Relaxed structures from a DFT study of one Ca atom on free-standing pristine monolayer 1T-SnS2

They can include metastable forms and reference structures, such as a clean host or a free molecule. Learned potentials proposed many of the starting structures, and made any amorphous part.

A slab (1 Ca, 32 S and 16 Sn atoms), relaxed in r2SCAN+rVV10:
49
Lattice="14.6204 0 0 -7.3102 12.6617 0 0 0 17" pbc="T T F"
S 1.047 2.717 6.401
S 11.742 2.718 6.4
S 6.394 5.804 6.445
S -2.724 8.981 6.442
S 0.892 8.981 6.441
S 6.395 11.979 6.4
S -0.916 12.112 6.441
S 4.562 2.651 6.459
S 8.226 2.65 6.459
S -0.916 5.792 6.48
S 2.747 5.795 6.459
S 10.042 5.795 6.459
S 4.579 8.968 6.459
S 8.21 8.968 6.459
S -4.582 12.141 6.48
S 2.75 12.141 6.478
Sn -0.916 1.584 7.562
Sn 2.774 1.589 7.939
Sn 6.394 1.581 7.907
Sn 10.015 1.589 7.938
Sn 0.933 4.777 7.939
Sn 4.58 4.757 7.924
Sn 8.208 4.757 7.923
Sn 11.855 4.777 7.939
Sn -4.568 7.916 7.907
Sn -0.916 7.923 7.916
Sn 2.737 7.916 7.907
Sn 6.394 7.899 7.923
Sn 4.554 11.047 7.938
Sn 8.235 11.047 7.939
Sn -2.736 11.076 7.916
Sn 0.904 11.076 7.915
S 4.595 0.531 9.382
S 8.194 0.531 9.382
S 2.738 3.693 9.403
S 6.394 3.712 9.389
S 10.05 3.693 9.402
S -2.76 6.882 9.383
S 0.928 6.882 9.382
S 4.583 6.85 9.389
S 8.206 6.85 9.389
S -4.56 10 9.382
S -0.916 10.025 9.389
S 2.728 10 9.381
S 6.394 10.025 9.402
S 1.2 0.362 9.544
S 11.59 0.363 9.543
S -0.916 4.026 9.544
Ca -0.916 1.584 10.6

A slab (1 Ca, 32 S and 16 Sn atoms), relaxed in r2SCAN+rVV10:
49
Lattice="14.6204 0 0 -7.3102 12.6617 0 0 0 17" pbc="T T F"
S 4.66 2.693 6.158
S 8.2 2.694 6.153
S 11.967 2.676 6.245
S 2.765 5.833 6.23
S 6.431 5.758 6.153
S 10.1 5.833 6.227
S 4.566 9.026 6.244
S 8.297 9.029 6.245
S -4.546 12.109 6.25
S -0.879 12.143 6.23
S 2.788 12.105 6.243
S 0.901 2.673 6.25
S -0.878 5.778 6.271
S -2.747 9.016 6.271
S 0.99 9.015 6.271
S 6.432 12.158 6.343
Sn 2.86 1.654 7.621
Sn 10.004 1.654 7.611
Sn 6.432 7.84 7.612
Sn 6.432 1.605 7.66
Sn -0.879 1.656 7.711
Sn -2.716 4.784 7.722
Sn 0.959 4.784 7.725
Sn 4.605 4.771 7.66
Sn 8.26 4.771 7.657
Sn -4.527 7.921 7.722
Sn -0.879 7.936 7.747
Sn 2.77 7.921 7.724
Sn -6.318 11.077 7.711
Sn -2.689 11.104 7.725
Sn 0.933 11.104 7.724
Sn 4.56 11.076 7.705
S 6.433 3.716 9.118
S 11.928 0.542 9.246
S 4.649 0.553 9.159
S 8.216 0.553 9.155
S -0.879 3.705 9.206
S 2.801 3.754 9.159
S 10.063 3.753 9.153
S 4.585 6.842 9.156
S 8.279 6.842 9.154
S -2.751 6.854 9.213
S 0.994 6.856 9.215
S -4.544 10.052 9.206
S -0.877 10.098 9.215
S 2.789 10.054 9.205
S 6.431 10.062 9.246
S 0.932 0.541 9.253
Ca 6.422 12.15 10.847

A slab (1 Ca, 32 S and 16 Sn atoms), relaxed in r2SCAN+rVV10:
49
Lattice="14.6204 0 0 -7.3102 12.6617 0 0 0 17" pbc="T T F"
Sn -0.913 1.581 6.234
S 6.393 5.805 7.624
S -2.733 8.977 7.61
S 0.902 8.976 7.611
S -0.916 12.123 7.61
S 4.538 2.621 7.662
S 8.25 2.622 7.661
S 0.945 2.658 7.71
S 11.844 2.658 7.705
S -0.914 5.807 7.654
S 2.71 5.789 7.664
S 10.078 5.79 7.66
S 4.566 9.003 7.664
S 8.222 9.003 7.663
S -4.569 12.133 7.658
S 2.738 12.132 7.657
S 6.395 12.097 7.712
Sn 6.394 1.579 9.081
Sn 4.565 4.747 9.099
Sn 8.223 4.749 9.095
Sn -4.567 7.918 9.081
Sn -0.916 7.936 9.092
Sn 2.735 7.918 9.084
Sn 6.394 7.915 9.099
Sn -2.725 11.07 9.092
Sn 0.893 11.07 9.093
Sn 2.768 1.522 9.199
Sn 10.021 1.523 9.197
Sn -2.705 4.805 9.195
Sn 0.873 4.807 9.199
Sn -6.332 11.084 9.2
Sn 4.499 11.085 9.201
Ca 13.704 1.584 9.667
S 4.642 0.511 10.579
S 8.149 0.512 10.576
S 2.727 3.687 10.569
S 6.395 3.699 10.553
S 10.062 3.687 10.565
S -2.765 6.931 10.576
S 0.933 6.934 10.579
S 4.571 6.856 10.555
S 8.219 6.856 10.553
S -4.518 9.969 10.579
S -0.916 10.025 10.562
S 2.686 9.97 10.58
S 6.394 10.038 10.569
S 1.2 0.362 10.766
S 11.588 0.364 10.765
S -0.916 4.027 10.763

A slab (1 Ca, 32 S and 16 Sn atoms), relaxed in r2SCAN+rVV10:
49
Lattice="14.6204 0 0 -7.3102 12.6617 0 0 0 17" pbc="T T F"
Ca 2.942 1.582 6.178
Sn 13.607 1.512 6.567
S 11.634 2.764 7.54
S 6.378 11.843 7.607
S 1.073 2.667 7.654
S -0.879 5.847 7.75
S 10.059 5.818 7.818
S -2.734 8.997 7.781
S 0.917 8.975 7.809
S -4.546 12.149 7.773
S -0.928 12.15 7.812
S 2.701 12.111 7.758
S 8.208 2.622 7.853
S 4.59 2.658 7.883
S 2.726 5.779 7.902
S 6.375 5.808 7.868
S 4.55 8.956 7.877
S 8.225 8.996 7.861
Sn -2.66 4.711 9.244
Sn -0.917 7.923 9.25
Sn 10.147 1.539 9.273
Sn 6.463 1.556 9.341
Sn 8.26 4.746 9.291
Sn -4.56 7.914 9.273
Sn 2.735 7.95 9.331
Sn 6.395 7.936 9.329
Sn -2.698 11.053 9.285
Sn 0.94 11.079 9.277
Sn 8.144 11.125 9.34
Sn 4.545 11.163 9.305
Sn 0.84 4.809 9.361
Sn 4.568 4.813 9.385
Sn 2.633 1.536 9.523
S -0.899 3.694 10.606
S 4.593 0.517 10.747
S 11.856 0.517 10.662
S 10.096 3.683 10.697
S -2.73 6.872 10.696
S -0.899 10.028 10.735
S -4.552 10.05 10.693
S 0.887 0.457 10.751
S 8.241 0.508 10.752
S 2.721 3.701 10.784
S 6.389 3.688 10.76
S 0.906 6.918 10.77
S 4.566 6.883 10.822
S 8.229 6.855 10.757
S 2.727 10.034 10.76
S 6.367 10.034 10.773

A slab (1 Ca, 32 S and 16 Sn atoms), relaxed in r2SCAN+rVV10:
49
Lattice="14.6204 0 0 -7.3102 12.6617 0 0 0 17" pbc="T T F"
Ca 2.74 1.584 6.401
S 0.624 2.805 7.455
S 4.855 2.805 7.456
S -4.571 11.803 7.456
S 8.25 2.637 7.618
S 11.849 2.637 7.618
S -0.928 5.83 7.618
S 2.739 5.803 7.597
S 6.407 5.829 7.618
S 10.05 5.804 7.612
S -2.728 8.947 7.618
S 8.206 8.947 7.618
S 0.928 8.979 7.611
S 4.551 8.979 7.611
S -0.917 12.135 7.597
S 2.739 12.117 7.611
S 6.395 12.135 7.597
Sn 6.43 1.579 9.061
Sn 10.05 1.587 9.093
Sn 13.669 1.579 9.061
Sn 0.899 4.782 9.061
Sn 4.58 4.782 9.061
Sn 8.23 4.754 9.086
Sn 11.87 4.754 9.085
Sn -0.919 7.913 9.093
Sn 2.739 7.93 9.076
Sn 6.397 7.913 9.093
Sn 10.05 7.906 9.085
Sn -2.721 11.052 9.061
Sn 0.926 11.072 9.076
Sn 4.553 11.072 9.076
Sn 8.2 11.052 9.061
Sn 2.739 1.584 9.439
S 8.217 0.517 10.541
S 11.882 0.517 10.541
S -0.904 3.687 10.52
S 6.383 3.687 10.521
S 0.924 6.861 10.541
S 4.555 6.861 10.541
S -4.571 10.038 10.521
S -0.908 10.034 10.541
S 6.387 10.034 10.541
S 0.777 0.451 10.598
S 4.702 0.451 10.599
S 10.05 3.716 10.56
S 2.739 3.85 10.598
S -2.762 6.848 10.56
S 8.241 6.848 10.56
S 2.739 10.025 10.555

A slab (1 Ca, 32 S and 16 Sn atoms), relaxed in r2SCAN+rVV10:
49
Lattice="14.6204 0 0 -7.3102 12.6617 0 0 0 17" pbc="T T F"
S 4.604 2.695 6.235
S 8.214 2.715 6.229
S 2.787 5.818 6.245
S -2.706 9.001 6.242
S 0.958 9.011 6.237
S -4.528 12.202 6.225
S -0.897 12.188 6.174
S 2.784 12.195 6.218
S 0.971 2.692 6.334
S -0.893 5.798 6.3
S 6.424 5.834 6.266
S 10.071 5.84 6.307
S 4.605 8.983 6.255
S 8.231 9.006 6.31
S 6.506 12.161 6.256
S 11.91 2.662 6.399
Sn 4.699 11.189 7.485
Sn 10.071 1.717 7.64
Sn 0.895 11.152 7.611
Sn 6.405 1.646 7.664
Sn 2.717 1.684 7.69
Sn 0.94 4.683 7.724
Sn 4.592 4.764 7.719
Sn -4.537 7.945 7.73
Sn -0.894 7.92 7.706
Sn 2.769 7.881 7.655
Sn 6.434 7.902 7.718
Sn -2.724 11.13 7.669
Sn -6.358 11.209 7.662
Sn -2.713 4.698 7.758
Sn 8.254 4.795 7.751
S 4.626 0.577 9.119
S 8.288 0.568 9.095
S 0.972 6.903 9.143
S -4.554 10.077 9.141
S -0.869 10.085 9.129
S 2.749 10.054 9.116
S 6.424 3.731 9.188
S 2.818 3.755 9.238
S -2.719 6.899 9.183
S 4.597 6.916 9.187
S 8.232 6.905 9.223
S 6.409 10.048 9.232
S 10.032 3.724 9.251
S 1.213 0.438 9.391
S 11.81 0.442 9.357
S -0.863 4.007 9.458
Sn -0.762 1.673 10.434
Ca 4.504 10.936 10.826

A slab (32 S and 16 Sn atoms), relaxed in r2SCAN+rVV10:
48
Lattice="14.6204 0 0 -7.3102 12.6617 0 0 0 17" pbc="T T F"
Sn -0.913 1.581 6.361
S 1.101 2.748 7.499
S 11.688 2.748 7.494
S 6.395 11.917 7.501
S -0.914 5.827 7.647
S 2.721 12.122 7.65
S 4.587 2.629 7.691
S 8.2 2.63 7.69
S 2.742 5.828 7.692
S 6.393 5.805 7.688
S 10.047 5.829 7.689
S -2.738 8.974 7.709
S 0.907 8.973 7.71
S 4.548 8.956 7.693
S 8.239 8.957 7.692
S -4.552 12.123 7.651
S -0.916 12.129 7.709
Sn 2.704 1.573 9.1
Sn 10.085 1.573 9.098
Sn -2.716 4.724 9.097
Sn 0.885 4.726 9.1
Sn 4.563 4.747 9.149
Sn 8.225 4.748 9.145
Sn 6.394 7.917 9.149
Sn -6.407 11.115 9.102
Sn 4.574 11.116 9.103
Sn 6.394 1.591 9.163
Sn -0.916 7.916 9.169
Sn 2.745 7.912 9.166
Sn 10.044 7.912 9.162
Sn -2.742 11.08 9.17
Sn 0.911 11.08 9.17
S 0.923 0.521 10.564
S 4.54 0.532 10.616
S 8.251 0.532 10.614
S 11.865 0.523 10.563
S -0.916 3.708 10.561
S 2.714 3.68 10.565
S 6.395 3.702 10.622
S 10.075 3.68 10.561
S -2.732 6.833 10.613
S 0.9 6.835 10.616
S 4.574 6.855 10.624
S 8.216 6.855 10.622
S -4.587 10.047 10.616
S -0.916 10.025 10.639
S 2.755 10.048 10.617
S 6.394 10.052 10.566
